Relaxed point defects in ErOs (Pm-3m)

Each is one defect in a periodic cell, named by the atoms that it adds and removes. Nearby atoms may have rearranged, and its site needn't be the most stable one. Unless it was free, the lattice is the bulk crystal's, which may come from another functional.

One Os vacancy (Er27Os26), relaxed in r2SCAN:
53
Lattice="10.0687 0 0 0 10.0687 0 0 0 10.0687" pbc="T T T"
Er 0.009 0.009 0.009
Er 3.348 0.009 0.009
Er 0.009 3.348 0.009
Er 3.348 3.348 0.009
Er 6.712 6.712 0.003
Os 5.042 1.678 1.678
Os 8.383 1.678 1.678
Os 1.678 5.042 1.678
Os 5.024 5.024 1.678
Os 8.4 5.024 1.678
Os 1.678 8.383 1.678
Os 5.024 8.4 1.678
Os 8.4 8.4 1.678
Er 0.009 0.009 3.348
Er 3.348 0.009 3.348
Er 0.009 3.348 3.348
Er 3.348 3.348 3.348
Er 6.712 3.358 3.358
Er 3.358 6.712 3.358
Er 6.712 6.712 3.353
Er 10.067 6.712 3.358
Er 6.712 10.067 3.358
Os 1.678 1.678 5.042
Os 5.024 1.678 5.024
Os 8.4 1.678 5.024
Os 1.678 5.024 5.024
Os 5.023 5.023 5.023
Os 8.402 5.023 5.023
Os 1.678 8.4 5.024
Os 5.023 8.402 5.023
Os 8.402 8.402 5.023
Er 6.712 0.003 6.712
Er 3.358 3.358 6.712
Er 6.712 3.353 6.712
Er 10.067 3.358 6.712
Er 0.003 6.712 6.712
Er 3.353 6.712 6.712
Er 6.712 6.712 6.712
Er 3.358 10.067 6.712
Er 10.067 10.067 6.712
Os 1.678 1.678 8.383
Os 5.024 1.678 8.4
Os 8.4 1.678 8.4
Os 1.678 5.024 8.4
Os 5.023 5.023 8.402
Os 8.402 5.023 8.402
Os 1.678 8.4 8.4
Os 5.023 8.402 8.402
Os 8.402 8.402 8.402
Er 6.712 3.358 10.067
Er 3.358 6.712 10.067
Er 10.067 6.712 10.067
Er 6.712 10.067 10.067
